Relaxed surfaces of YMg4Rh (Pmma)

Miller indices refer to the conventional cell with roughly a = 8.7 Å, b = 4.2 Å, c = 7.3 Å. A slab's termination, or an adsorbate's site, needn't be the most stable one. Unless it was free, the lattice is the bulk crystal's, which may come from another functional.

A (101) slab (32 Mg, 8 Rh and 8 Y atoms), relaxed in RPBE:
48
Lattice="4.3149 0 0 0 22.7487 0 0 0 26.5538" pbc="T T F"
Mg 0 19.777 7.634
Mg 2.157 6.552 8.733
Y 0 0.2 8.795
Mg 2.157 17.728 8.795
Mg 2.157 2.906 9.048
Y 0 11.488 8.961
Mg 2.157 14.138 9.196
Mg 2.157 20.564 9.762
Mg 2.157 9.195 9.897
Mg 0 4.916 10.235
Rh 0 18.904 10.152
Rh 0 7.633 10.255
Mg 0 16.183 10.369
Rh 0 2.201 10.546
Rh 0 13.467 10.711
Mg 2.157 0.537 11.246
Mg 2.157 11.859 11.417
Mg 2.157 6.745 11.778
Mg 2.157 18.109 11.789
Mg 2.157 3.502 11.995
Mg 2.157 14.832 12.144
Y 0 20.708 12.357
Y 0 9.304 12.484
Mg 0 1.622 13.188
Mg 0 12.962 13.366
Y 0 5.28 14.07
Y 0 16.624 14.196
Mg 2.157 22.5 14.41
Mg 2.157 11.082 14.558
Mg 2.157 7.839 14.776
Mg 2.157 19.223 14.765
Mg 2.157 2.725 15.137
Mg 2.157 14.047 15.308
Rh 0 1.117 15.843
Rh 0 12.383 16.008
Mg 0 21.15 16.185
Rh 0 6.951 16.299
Mg 0 9.668 16.319
Rh 0 18.429 16.402
Mg 2.157 5.388 16.657
Mg 2.157 16.769 16.792
Mg 2.157 0.446 17.357
Mg 2.157 11.678 17.506
Y 0 3.095 17.593
Mg 2.157 8.032 17.821
Y 0 14.384 17.759
Mg 2.157 19.604 17.759
Mg 0 17.555 18.92

A (101) slab with O added as an adsorbate (64 Mg, 1 O, 16 Rh and 16 Y atoms), relaxed in RPBE with the first 50 atoms held:
97
Lattice="8.6297 0 0 0 22.7487 0 0 0 26.5538" pbc="T T F"
Mg 0 19.777 6.384
Mg 4.315 19.777 6.384
Y 0 0.2 7.545
Y 4.315 0.2 7.545
Mg 2.157 6.552 7.483
Mg 6.472 6.552 7.483
Mg 2.157 17.728 7.545
Mg 6.472 17.728 7.545
Y 0 11.488 7.711
Y 4.315 11.488 7.711
Mg 2.157 2.906 7.798
Mg 6.472 2.906 7.798
Mg 2.157 14.138 7.946
Mg 6.472 14.138 7.946
Mg 2.157 20.564 8.512
Mg 6.472 20.564 8.512
Mg 2.157 9.195 8.647
Mg 6.472 9.195 8.647
Rh 0 18.904 8.902
Rh 4.315 18.904 8.902
Mg 0 4.916 8.985
Mg 4.315 4.916 8.985
Rh 0 7.633 9.005
Rh 4.315 7.633 9.005
Mg 0 16.183 9.119
Mg 4.315 16.183 9.119
Rh 0 2.201 9.296
Rh 4.315 2.201 9.296
Rh 0 13.467 9.461
Rh 4.315 13.467 9.461
Mg 2.157 0.537 9.996
Mg 6.472 0.537 9.996
Mg 2.157 11.859 10.167
Mg 6.472 11.859 10.167
Mg 2.157 6.745 10.528
Mg 6.472 6.745 10.528
Mg 2.157 18.109 10.539
Mg 6.472 18.109 10.539
Mg 2.157 3.502 10.745
Mg 6.472 3.502 10.745
Mg 2.157 14.832 10.894
Mg 6.472 14.832 10.894
Y 0 20.708 11.107
Y 4.315 20.708 11.107
Y 0 9.304 11.234
Y 4.315 9.304 11.234
Mg 0 1.622 11.938
Mg 4.315 1.622 11.938
Mg 0 12.962 12.116
Mg 4.315 12.962 12.116
Y 4.356 5.287 12.836
Y 8.588 5.287 12.836
Y 4.319 16.625 12.94
Y 8.625 16.625 12.94
Mg 2.157 22.504 13.195
Mg 6.472 22.495 13.152
Mg 2.157 11.087 13.299
Mg 6.472 11.084 13.303
Mg 6.472 7.839 13.533
Mg 2.157 7.853 13.513
Mg 2.157 19.216 13.509
Mg 6.472 19.218 13.512
Mg 2.157 2.716 13.808
Mg 6.472 2.718 13.967
Mg 2.157 14.051 14.051
Mg 6.472 14.051 14.052
Rh 4.316 1.079 14.541
Rh 8.629 1.079 14.541
Rh 0 12.383 14.754
Rh 4.315 12.383 14.754
Mg 0.003 21.169 14.961
Mg 4.312 21.169 14.961
Rh 4.341 6.965 15.067
Rh 8.603 6.965 15.067
Mg 0.008 9.673 15.067
Mg 4.307 9.673 15.067
Rh 4.318 18.447 15.155
Rh 8.626 18.447 15.155
Mg 2.157 5.446 15.296
Mg 6.472 5.352 15.535
Mg 2.157 16.778 15.532
Mg 6.472 16.775 15.539
Mg 6.472 0.522 16.102
Mg 2.157 0.487 16.163
Mg 2.157 11.686 16.249
Mg 6.472 11.69 16.251
Y 0.292 2.989 16.484
Y 4.023 2.989 16.484
Y 0.001 14.398 16.499
Y 4.314 14.398 16.499
Mg 2.157 19.607 16.508
Mg 6.472 19.603 16.515
Mg 2.157 8.024 16.576
Mg 6.472 8.063 16.59
O 2.157 2.289 17.253
Mg 0.004 17.558 17.673
Mg 4.311 17.558 17.673

A (101) slab with O added as an adsorbate (64 Mg, 1 O, 16 Rh and 16 Y atoms), relaxed in RPBE with the first 50 atoms held:
97
Lattice="8.6297 0 0 0 22.7487 0 0 0 26.5538" pbc="T T F"
Mg 0 19.777 6.384
Mg 4.315 19.777 6.384
Y 0 0.2 7.545
Y 4.315 0.2 7.545
Mg 2.157 6.552 7.483
Mg 6.472 6.552 7.483
Mg 2.157 17.728 7.545
Mg 6.472 17.728 7.545
Y 0 11.488 7.711
Y 4.315 11.488 7.711
Mg 2.157 2.906 7.798
Mg 6.472 2.906 7.798
Mg 2.157 14.138 7.946
Mg 6.472 14.138 7.946
Mg 2.157 20.564 8.512
Mg 6.472 20.564 8.512
Mg 2.157 9.195 8.647
Mg 6.472 9.195 8.647
Rh 0 18.904 8.902
Rh 4.315 18.904 8.902
Mg 0 4.916 8.985
Mg 4.315 4.916 8.985
Rh 0 7.633 9.005
Rh 4.315 7.633 9.005
Mg 0 16.183 9.119
Mg 4.315 16.183 9.119
Rh 0 2.201 9.296
Rh 4.315 2.201 9.296
Rh 0 13.467 9.461
Rh 4.315 13.467 9.461
Mg 2.157 0.537 9.996
Mg 6.472 0.537 9.996
Mg 2.157 11.859 10.167
Mg 6.472 11.859 10.167
Mg 2.157 6.745 10.528
Mg 6.472 6.745 10.528
Mg 2.157 18.109 10.539
Mg 6.472 18.109 10.539
Mg 2.157 3.502 10.745
Mg 6.472 3.502 10.745
Mg 2.157 14.832 10.894
Mg 6.472 14.832 10.894
Y 0 20.708 11.107
Y 4.315 20.708 11.107
Y 0 9.304 11.234
Y 4.315 9.304 11.234
Mg 0 1.622 11.938
Mg 4.315 1.622 11.938
Mg 0 12.962 12.116
Mg 4.315 12.962 12.116
Y 0.008 5.282 12.855
Y 4.307 5.281 12.856
Y 4.316 16.623 12.94
Y 8.628 16.623 12.94
Mg 2.158 22.489 13.115
Mg 6.472 22.531 13.152
Mg 2.158 11.094 13.301
Mg 6.472 11.098 13.294
Mg 2.158 7.833 13.534
Mg 6.472 7.838 13.527
Mg 2.157 19.225 13.502
Mg 6.473 19.214 13.5
Mg 2.157 2.713 13.801
Mg 6.473 2.729 13.93
Mg 2.158 14.058 14.053
Mg 6.472 14.059 14.055
Rh 0.044 1.124 14.586
Rh 4.271 1.125 14.585
Rh 0 12.403 14.751
Rh 4.315 12.403 14.751
Mg 4.349 21.161 14.902
Mg 8.596 21.16 14.903
Mg 4.331 9.692 15.048
Mg 8.614 9.692 15.047
Rh 0.008 6.976 15.061
Rh 4.307 6.975 15.062
Rh 4.318 18.442 15.139
Rh 8.627 18.442 15.139
Mg 6.473 5.414 15.448
Mg 2.158 16.787 15.534
Mg 6.472 16.78 15.538
Mg 2.157 5.46 15.574
Mg 2.158 0.31 16.027
Mg 6.472 0.531 16.097
Mg 2.158 11.685 16.248
Mg 6.473 11.699 16.247
Y 0.154 3.191 16.399
Y 4.162 3.193 16.398
Y 0.004 14.411 16.502
Y 4.311 14.41 16.502
Mg 2.158 19.633 16.48
Mg 6.472 19.61 16.503
Mg 6.473 8.075 16.573
Mg 2.158 8.168 16.57
O 2.158 3.793 16.817
Mg 0.008 17.575 17.666
Mg 4.307 17.575 17.666

A (101) slab with O2H added as an adsorbate (1 H, 64 Mg, 2 O, 16 Rh and 16 Y atoms), relaxed in RPBE with the first 50 atoms held:
99
Lattice="8.6297 0 0 0 22.7487 0 0 0 26.5538" pbc="T T F"
Mg 0 19.777 6.384
Mg 4.315 19.777 6.384
Y 0 0.2 7.545
Y 4.315 0.2 7.545
Mg 2.157 6.552 7.483
Mg 6.472 6.552 7.483
Mg 2.157 17.728 7.545
Mg 6.472 17.728 7.545
Y 0 11.488 7.711
Y 4.315 11.488 7.711
Mg 2.157 2.906 7.798
Mg 6.472 2.906 7.798
Mg 2.157 14.138 7.946
Mg 6.472 14.138 7.946
Mg 2.157 20.564 8.512
Mg 6.472 20.564 8.512
Mg 2.157 9.195 8.647
Mg 6.472 9.195 8.647
Rh 0 18.904 8.902
Rh 4.315 18.904 8.902
Mg 0 4.916 8.985
Mg 4.315 4.916 8.985
Rh 0 7.633 9.005
Rh 4.315 7.633 9.005
Mg 0 16.183 9.119
Mg 4.315 16.183 9.119
Rh 0 2.201 9.296
Rh 4.315 2.201 9.296
Rh 0 13.467 9.461
Rh 4.315 13.467 9.461
Mg 2.157 0.537 9.996
Mg 6.472 0.537 9.996
Mg 2.157 11.859 10.167
Mg 6.472 11.859 10.167
Mg 2.157 6.745 10.528
Mg 6.472 6.745 10.528
Mg 2.157 18.109 10.539
Mg 6.472 18.109 10.539
Mg 2.157 3.502 10.745
Mg 6.472 3.502 10.745
Mg 2.157 14.832 10.894
Mg 6.472 14.832 10.894
Y 0 20.708 11.107
Y 4.315 20.708 11.107
Y 0 9.304 11.234
Y 4.315 9.304 11.234
Mg 0 1.622 11.938
Mg 4.315 1.622 11.938
Mg 0 12.962 12.116
Mg 4.315 12.962 12.116
Y 0.001 5.263 12.851
Y 4.314 5.263 12.851
Y 0.002 16.627 12.936
Y 4.313 16.626 12.936
Mg 2.156 22.485 13.161
Mg 6.472 22.492 13.173
Mg 2.158 11.075 13.301
Mg 6.472 11.075 13.299
Mg 2.158 7.834 13.527
Mg 6.473 7.839 13.526
Mg 2.157 19.214 13.515
Mg 6.472 19.214 13.513
Mg 6.471 2.7 13.844
Mg 2.156 2.715 13.884
Mg 2.157 14.041 14.049
Mg 6.472 14.039 14.049
Rh 0.023 1.067 14.53
Rh 4.288 1.065 14.529
Rh 0.002 12.366 14.754
Rh 4.314 12.366 14.754
Mg 4.314 21.172 14.98
Mg 8.629 21.172 14.98
Rh 0.009 6.952 15.093
Rh 4.307 6.953 15.092
Mg 4.317 9.656 15.065
Mg 8.628 9.656 15.065
Rh 0.002 18.444 15.156
Rh 4.312 18.443 15.156
Mg 2.157 5.383 15.411
Mg 6.472 5.407 15.369
Mg 2.157 16.768 15.534
Mg 6.472 16.769 15.528
Mg 2.155 0.542 16.125
Mg 6.469 0.515 16.106
Mg 2.158 11.677 16.248
Mg 6.473 11.674 16.246
Y 0 14.387 16.492
Y 4.315 14.388 16.492
Mg 2.157 19.594 16.523
Mg 6.472 19.597 16.513
Y 4.474 2.896 16.558
Y 8.464 2.894 16.561
Mg 2.158 8.033 16.598
Mg 6.473 8.028 16.594
O 6.468 2.335 17.196
O 2.149 2.271 17.486
Mg 4.321 17.548 17.671
Mg 8.623 17.548 17.671
H 2.154 2.114 18.449

A (101) slab with O2H added as an adsorbate (1 H, 64 Mg, 2 O, 16 Rh and 16 Y atoms), relaxed in RPBE with the first 50 atoms held:
99
Lattice="8.6297 0 0 0 22.7487 0 0 0 26.5538" pbc="T T F"
Mg 0 19.777 6.384
Mg 4.315 19.777 6.384
Y 0 0.2 7.545
Y 4.315 0.2 7.545
Mg 2.157 6.552 7.483
Mg 6.472 6.552 7.483
Mg 2.157 17.728 7.545
Mg 6.472 17.728 7.545
Y 0 11.488 7.711
Y 4.315 11.488 7.711
Mg 2.157 2.906 7.798
Mg 6.472 2.906 7.798
Mg 2.157 14.138 7.946
Mg 6.472 14.138 7.946
Mg 2.157 20.564 8.512
Mg 6.472 20.564 8.512
Mg 2.157 9.195 8.647
Mg 6.472 9.195 8.647
Rh 0 18.904 8.902
Rh 4.315 18.904 8.902
Mg 0 4.916 8.985
Mg 4.315 4.916 8.985
Rh 0 7.633 9.005
Rh 4.315 7.633 9.005
Mg 0 16.183 9.119
Mg 4.315 16.183 9.119
Rh 0 2.201 9.296
Rh 4.315 2.201 9.296
Rh 0 13.467 9.461
Rh 4.315 13.467 9.461
Mg 2.157 0.537 9.996
Mg 6.472 0.537 9.996
Mg 2.157 11.859 10.167
Mg 6.472 11.859 10.167
Mg 2.157 6.745 10.528
Mg 6.472 6.745 10.528
Mg 2.157 18.109 10.539
Mg 6.472 18.109 10.539
Mg 2.157 3.502 10.745
Mg 6.472 3.502 10.745
Mg 2.157 14.832 10.894
Mg 6.472 14.832 10.894
Y 0 20.708 11.107
Y 4.315 20.708 11.107
Y 0 9.304 11.234
Y 4.315 9.304 11.234
Mg 0 1.622 11.938
Mg 4.315 1.622 11.938
Mg 0 12.962 12.116
Mg 4.315 12.962 12.116
Y 0.011 5.408 12.709
Y 0 16.638 12.835
Y 4.287 16.677 12.846
Y 4.322 5.231 12.878
Mg 2.013 22.512 13.227
Mg 6.626 22.48 13.24
Mg 2.167 11.126 13.339
Mg 6.466 11.118 13.336
Mg 6.466 19.302 13.415
Mg 2.244 7.869 13.528
Mg 6.4 7.869 13.526
Mg 2.091 19.327 13.501
Mg 2.079 2.739 13.901
Mg 6.594 2.728 13.905
Mg 6.492 14.104 14.032
Mg 2.125 14.112 14.072
Rh 4.366 1.256 14.543
Mg 4.27 21.259 14.672
Rh 0.028 0.968 14.793
Rh 4.323 12.398 14.764
Rh 8.625 12.495 14.779
Rh 8.562 18.378 14.841
Rh 0.015 7.144 14.949
Rh 4.25 18.525 15.031
Mg 0.007 9.799 15.09
Rh 4.325 6.831 15.156
Mg 4.318 9.682 15.162
Mg 6.434 16.902 15.334
Mg 1.98 5.411 15.376
Mg 6.683 5.421 15.365
Mg 2.175 16.925 15.392
Mg 0.193 21.092 15.887
Mg 6.323 0.457 16.177
Mg 2.389 0.629 16.162
Y 4.36 3.399 16.219
Mg 6.52 11.836 16.278
Mg 2.115 11.863 16.271
Y 4.35 14.471 16.411
Mg 6.187 19.739 16.401
Y -0.001 2.938 16.471
Mg 2.136 8.028 16.575
Mg 6.51 8.031 16.573
Y 8.589 14.814 16.605
Mg 2.722 19.754 16.821
O 0.91 19.978 17.427
Mg 0.051 18.208 17.526
Mg 4.662 17.452 17.635
O 0.451 16.324 18.225
H 1.231 16.21 18.796

A (101) slab with O2H added as an adsorbate (1 H, 64 Mg, 2 O, 16 Rh and 16 Y atoms), relaxed in RPBE with the first 50 atoms held:
99
Lattice="8.6297 0 0 0 22.7487 0 0 0 26.5538" pbc="T T F"
Mg 0 19.777 6.384
Mg 4.315 19.777 6.384
Y 0 0.2 7.545
Y 4.315 0.2 7.545
Mg 2.157 6.552 7.483
Mg 6.472 6.552 7.483
Mg 2.157 17.728 7.545
Mg 6.472 17.728 7.545
Y 0 11.488 7.711
Y 4.315 11.488 7.711
Mg 2.157 2.906 7.798
Mg 6.472 2.906 7.798
Mg 2.157 14.138 7.946
Mg 6.472 14.138 7.946
Mg 2.157 20.564 8.512
Mg 6.472 20.564 8.512
Mg 2.157 9.195 8.647
Mg 6.472 9.195 8.647
Rh 0 18.904 8.902
Rh 4.315 18.904 8.902
Mg 0 4.916 8.985
Mg 4.315 4.916 8.985
Rh 0 7.633 9.005
Rh 4.315 7.633 9.005
Mg 0 16.183 9.119
Mg 4.315 16.183 9.119
Rh 0 2.201 9.296
Rh 4.315 2.201 9.296
Rh 0 13.467 9.461
Rh 4.315 13.467 9.461
Mg 2.157 0.537 9.996
Mg 6.472 0.537 9.996
Mg 2.157 11.859 10.167
Mg 6.472 11.859 10.167
Mg 2.157 6.745 10.528
Mg 6.472 6.745 10.528
Mg 2.157 18.109 10.539
Mg 6.472 18.109 10.539
Mg 2.157 3.502 10.745
Mg 6.472 3.502 10.745
Mg 2.157 14.832 10.894
Mg 6.472 14.832 10.894
Y 0 20.708 11.107
Y 4.315 20.708 11.107
Y 0 9.304 11.234
Y 4.315 9.304 11.234
Mg 0 1.622 11.938
Mg 4.315 1.622 11.938
Mg 0 12.962 12.116
Mg 4.315 12.962 12.116
Y 4.316 5.268 12.819
Y 8.626 5.268 12.82
Y 0.082 16.688 12.856
Y 4.233 16.686 12.857
Mg 2.157 22.492 13.162
Mg 6.472 22.504 13.159
Mg 2.155 11.056 13.267
Mg 6.472 11.055 13.319
Mg 2.156 7.803 13.514
Mg 6.472 7.801 13.519
Mg 6.471 19.231 13.511
Mg 2.157 19.256 13.514
Mg 2.157 2.709 13.893
Mg 6.472 2.713 13.892
Mg 6.473 13.992 14.025
Mg 2.154 14.006 14.164
Rh 0.002 1.117 14.584
Rh 4.312 1.116 14.584
Rh 4.319 12.29 14.721
Rh 8.62 12.288 14.724
Mg 0.02 9.618 15.048
Mg 4.291 9.619 15.043
Mg 4.333 21.155 14.954
Mg 8.61 21.155 14.953
Rh 0.003 6.918 15.053
Rh 4.309 6.919 15.052
Rh 0.027 18.428 15.164
Rh 4.285 18.424 15.166
Mg 2.157 5.358 15.418
Mg 6.471 5.372 15.419
Mg 6.473 16.888 15.412
Mg 2.156 16.69 15.535
O 6.472 14.964 15.869
Mg 2.157 0.417 16.107
Mg 6.472 0.422 16.109
Mg 2.157 11.667 16.213
Mg 6.468 11.457 16.303
Y 4.322 3.065 16.357
Y 8.622 3.067 16.357
Mg 2.157 19.648 16.505
Mg 2.158 7.993 16.58
Mg 6.469 8.02 16.573
Mg 6.472 19.608 16.55
Y 4.639 14.181 16.676
Y 8.299 14.175 16.684
Mg 0.097 17.56 17.676
Mg 4.223 17.56 17.677
O 6.469 13.037 17.813
H 6.465 12.785 18.751

A (101) slab with O2H added as an adsorbate (1 H, 64 Mg, 2 O, 16 Rh and 16 Y atoms), relaxed in RPBE with the first 50 atoms held:
99
Lattice="8.6297 0 0 0 22.7487 0 0 0 26.5538" pbc="T T F"
Mg 0 19.777 6.384
Mg 4.315 19.777 6.384
Y 0 0.2 7.545
Y 4.315 0.2 7.545
Mg 2.157 6.552 7.483
Mg 6.472 6.552 7.483
Mg 2.157 17.728 7.545
Mg 6.472 17.728 7.545
Y 0 11.488 7.711
Y 4.315 11.488 7.711
Mg 2.157 2.906 7.798
Mg 6.472 2.906 7.798
Mg 2.157 14.138 7.946
Mg 6.472 14.138 7.946
Mg 2.157 20.564 8.512
Mg 6.472 20.564 8.512
Mg 2.157 9.195 8.647
Mg 6.472 9.195 8.647
Rh 0 18.904 8.902
Rh 4.315 18.904 8.902
Mg 0 4.916 8.985
Mg 4.315 4.916 8.985
Rh 0 7.633 9.005
Rh 4.315 7.633 9.005
Mg 0 16.183 9.119
Mg 4.315 16.183 9.119
Rh 0 2.201 9.296
Rh 4.315 2.201 9.296
Rh 0 13.467 9.461
Rh 4.315 13.467 9.461
Mg 2.157 0.537 9.996
Mg 6.472 0.537 9.996
Mg 2.157 11.859 10.167
Mg 6.472 11.859 10.167
Mg 2.157 6.745 10.528
Mg 6.472 6.745 10.528
Mg 2.157 18.109 10.539
Mg 6.472 18.109 10.539
Mg 2.157 3.502 10.745
Mg 6.472 3.502 10.745
Mg 2.157 14.832 10.894
Mg 6.472 14.832 10.894
Y 0 20.708 11.107
Y 4.315 20.708 11.107
Y 0 9.304 11.234
Y 4.315 9.304 11.234
Mg 0 1.622 11.938
Mg 4.315 1.622 11.938
Mg 0 12.962 12.116
Mg 4.315 12.962 12.116
Y 0.002 5.297 12.823
Y 4.313 5.302 12.817
Y 4.364 16.62 12.958
Y 8.581 16.623 12.956
Mg 2.158 22.511 13.162
Mg 6.472 22.509 13.161
Mg 2.157 11.072 13.283
Mg 6.473 11.121 13.311
Mg 6.475 7.849 13.517
Mg 2.155 7.852 13.52
Mg 2.159 19.229 13.52
Mg 6.472 19.243 13.534
Mg 2.16 2.731 13.886
Mg 6.47 2.737 13.883
Mg 2.157 14.04 13.929
Mg 6.474 14.077 14.108
Rh 4.323 1.131 14.581
Rh 8.622 1.136 14.579
Rh 0.052 12.411 14.757
Rh 4.263 12.414 14.755
Rh 4.318 6.987 15.043
Mg 0 21.165 14.954
Mg 4.315 21.164 14.96
Rh 8.627 6.977 15.052
Mg 4.352 9.702 15.056
Mg 8.593 9.698 15.06
Rh 0.001 18.434 15.187
Rh 4.315 18.431 15.187
Mg 2.164 5.417 15.415
Mg 6.466 5.404 15.407
Mg 2.157 16.821 15.434
Mg 6.475 16.836 15.681
Mg 2.154 0.444 16.103
Mg 6.476 0.449 16.112
Mg 2.159 11.592 16.223
Mg 6.471 11.82 16.246
Y 0.001 3.105 16.336
Y 4.314 3.09 16.343
Y 0.17 14.544 16.516
Y 4.147 14.547 16.513
Mg 2.156 19.703 16.518
Mg 6.471 8.037 16.575
Mg 2.16 8.077 16.555
Mg 6.473 19.667 16.56
O 2.159 15.24 16.87
Mg 0.172 17.876 17.767
Mg 4.139 17.881 17.769
O 2.156 18.552 18.381
H 2.154 19.048 19.22

A (101) slab with C added as an adsorbate (1 C, 64 Mg, 16 Rh and 16 Y atoms), relaxed in RPBE with the first 66 atoms held:
97
Lattice="8.6297 0 0 0 22.7487 0 0 0 26.5538" pbc="T T F"
Mg 0 19.777 6.383
Mg 4.315 19.777 6.383
Y 0 0.2 7.545
Y 4.315 0.2 7.545
Mg 2.157 6.552 7.483
Mg 6.472 6.552 7.483
Mg 2.157 17.728 7.545
Mg 6.472 17.728 7.545
Y 0 11.488 7.711
Y 4.315 11.488 7.711
Mg 2.157 2.906 7.798
Mg 6.472 2.906 7.798
Mg 2.157 14.138 7.946
Mg 6.472 14.138 7.946
Mg 2.157 20.564 8.512
Mg 6.472 20.564 8.512
Mg 2.157 9.195 8.647
Mg 6.472 9.195 8.647
Rh 0 18.904 8.902
Rh 4.315 18.904 8.902
Mg 0 4.916 8.985
Mg 4.315 4.916 8.985
Rh 0 7.633 9.005
Rh 4.315 7.633 9.005
Mg 0 16.183 9.119
Mg 4.315 16.183 9.119
Rh 0 2.201 9.296
Rh 4.315 2.201 9.296
Rh 0 13.467 9.461
Rh 4.315 13.467 9.461
Mg 2.157 0.537 9.996
Mg 6.472 0.537 9.996
Mg 2.157 11.859 10.167
Mg 6.472 11.859 10.167
Mg 2.157 6.745 10.528
Mg 6.472 6.745 10.528
Mg 2.157 18.109 10.539
Mg 6.472 18.109 10.539
Mg 2.157 3.502 10.745
Mg 6.472 3.502 10.745
Mg 2.157 14.832 10.894
Mg 6.472 14.832 10.894
Y 0 20.708 11.107
Y 4.315 20.708 11.107
Y 0 9.304 11.234
Y 4.315 9.304 11.234
Mg 0 1.622 11.938
Mg 4.315 1.622 11.938
Mg 0 12.962 12.116
Mg 4.315 12.962 12.116
Y 0 5.28 12.82
Y 4.315 5.28 12.82
Y 0 16.624 12.946
Y 4.315 16.624 12.946
Mg 2.157 22.5 13.16
Mg 6.472 22.5 13.16
Mg 2.157 11.082 13.308
Mg 6.472 11.082 13.308
Mg 2.157 7.839 13.526
Mg 6.472 7.839 13.526
Mg 2.157 19.223 13.515
Mg 6.472 19.223 13.515
Mg 2.157 2.725 13.887
Mg 6.472 2.725 13.887
Mg 2.157 14.047 14.058
Mg 6.472 14.047 14.058
Rh 4.429 1.008 14.5
Rh 8.516 1.008 14.5
Rh 4.319 12.371 14.752
Rh 8.626 12.371 14.752
Mg 0.058 21.157 14.984
Mg 4.257 21.157 14.984
Rh 0.036 6.923 15.052
Rh 4.278 6.923 15.052
Mg 4.32 9.652 15.069
Mg 8.625 9.652 15.069
Rh 0.002 18.449 15.165
Rh 4.313 18.449 15.165
Mg 6.472 5.434 15.344
Mg 2.157 16.754 15.541
Mg 6.472 16.768 15.533
Mg 2.157 5.301 15.6
Mg 2.157 0.793 16.037
Mg 6.472 0.383 16.131
C 2.157 3.147 16.194
Mg 2.157 11.663 16.246
Mg 6.472 11.657 16.254
Y 4.363 3.134 16.391
Y 8.582 3.134 16.391
Y 4.318 14.375 16.505
Y 8.627 14.375 16.505
Mg 2.157 19.545 16.549
Mg 6.472 19.601 16.511
Mg 2.157 8.049 16.566
Mg 6.472 8.021 16.571
Mg 4.34 17.531 17.676
Mg 8.604 17.531 17.676

A (101) slab with C added as an adsorbate (1 C, 64 Mg, 16 Rh and 16 Y atoms), relaxed in RPBE with the first 66 atoms held:
97
Lattice="8.6297 0 0 0 22.7487 0 0 0 26.5538" pbc="T T F"
Mg 0 19.777 6.383
Mg 4.315 19.777 6.383
Y 0 0.2 7.545
Y 4.315 0.2 7.545
Mg 2.157 6.552 7.483
Mg 6.472 6.552 7.483
Mg 2.157 17.728 7.545
Mg 6.472 17.728 7.545
Y 0 11.488 7.711
Y 4.315 11.488 7.711
Mg 2.157 2.906 7.798
Mg 6.472 2.906 7.798
Mg 2.157 14.138 7.946
Mg 6.472 14.138 7.946
Mg 2.157 20.564 8.512
Mg 6.472 20.564 8.512
Mg 2.157 9.195 8.647
Mg 6.472 9.195 8.647
Rh 0 18.904 8.902
Rh 4.315 18.904 8.902
Mg 0 4.916 8.985
Mg 4.315 4.916 8.985
Rh 0 7.633 9.005
Rh 4.315 7.633 9.005
Mg 0 16.183 9.119
Mg 4.315 16.183 9.119
Rh 0 2.201 9.296
Rh 4.315 2.201 9.296
Rh 0 13.467 9.461
Rh 4.315 13.467 9.461
Mg 2.157 0.537 9.996
Mg 6.472 0.537 9.996
Mg 2.157 11.859 10.167
Mg 6.472 11.859 10.167
Mg 2.157 6.745 10.528
Mg 6.472 6.745 10.528
Mg 2.157 18.109 10.539
Mg 6.472 18.109 10.539
Mg 2.157 3.502 10.745
Mg 6.472 3.502 10.745
Mg 2.157 14.832 10.894
Mg 6.472 14.832 10.894
Y 0 20.708 11.107
Y 4.315 20.708 11.107
Y 0 9.304 11.234
Y 4.315 9.304 11.234
Mg 0 1.622 11.938
Mg 4.315 1.622 11.938
Mg 0 12.962 12.116
Mg 4.315 12.962 12.116
Y 0 5.28 12.82
Y 4.315 5.28 12.82
Y 0 16.624 12.946
Y 4.315 16.624 12.946
Mg 2.157 22.5 13.16
Mg 6.472 22.5 13.16
Mg 2.157 11.082 13.308
Mg 6.472 11.082 13.308
Mg 2.157 7.839 13.526
Mg 6.472 7.839 13.526
Mg 2.157 19.223 13.515
Mg 6.472 19.223 13.515
Mg 2.157 2.725 13.887
Mg 6.472 2.725 13.887
Mg 2.157 14.047 14.058
Mg 6.472 14.047 14.058
Rh 4.323 1.118 14.589
Rh 8.621 1.118 14.589
Rh 0.05 12.381 14.752
Rh 4.264 12.38 14.752
Mg 4.359 21.146 14.942
Mg 8.585 21.146 14.943
Rh 4.318 6.969 15.053
Rh 8.627 6.969 15.053
Mg 4.348 9.687 15.076
Mg 8.596 9.687 15.076
Rh 4.35 18.425 15.204
Rh 8.595 18.425 15.204
Mg 2.158 16.822 15.329
Mg 2.157 5.404 15.408
Mg 6.472 5.39 15.404
Mg 6.472 16.74 15.654
Mg 2.157 0.427 16.093
Mg 6.472 0.456 16.121
Mg 2.158 11.597 16.248
Mg 6.472 11.83 16.233
Y 0.008 3.091 16.339
Y 4.307 3.091 16.339
Mg 2.157 19.721 16.462
Mg 6.472 8.014 16.585
Mg 2.157 8.054 16.566
Y 0.261 14.51 16.621
Y 4.054 14.51 16.621
Mg 6.472 19.505 16.622
C 2.158 15.695 17.324
Mg 0.538 17.413 17.648
Mg 3.778 17.413 17.647
